Relaxed point defects in PdIn3 (I-4)

Each is one defect in a periodic cell, named by the atoms that it adds and removes. Nearby atoms may have rearranged, and its site needn't be the most stable one. Unless it was free, the lattice is the bulk crystal's, which may come from another functional.

One interstitial H atom (HIn24Pd8), relaxed in r2SCAN with the lattice free:
33
Lattice="5.616 -5.5002 2.7093 0.2419 11.2853 0.095 0.091 0.0895 10.8364" pbc="T T T"
In 2.5 -1.751 1.335
In 0.956 1.321 1.413
In 1.596 5.244 2.621
Pd 3.373 0.695 2.65
In 5.266 -1.39 2.862
Pd 0.822 8.016 2.902
In 1.334 -0.854 4.066
In 3.366 7.569 4.083
In 1.979 2.585 4.167
In 4.976 4.536 4.183
In 4.233 0.57 5.325
Pd 2.508 5.112 5.349
Pd 5.048 -2.221 5.507
In 0.586 7.183 5.642
In 2.564 -1.736 6.727
In 1.002 1.301 6.832
In 4.669 6.659 6.805
In 3.941 3.249 6.897
In 1.959 5.485 8.029
Pd 3.423 0.726 8.098
In 5.334 -1.346 8.268
Pd 0.865 8.111 8.303
In 1.371 -0.781 9.492
In 1.968 2.687 9.533
In 3.398 7.697 9.518
In 5.001 4.556 9.558
H 5.617 -0.733 10.795
In 4.218 0.802 10.755
Pd 2.549 5.167 10.78
Pd 5.037 -2.322 10.947
In 0.627 7.243 11.053
In 4.582 6.616 12.262
In 4.008 3.385 12.383
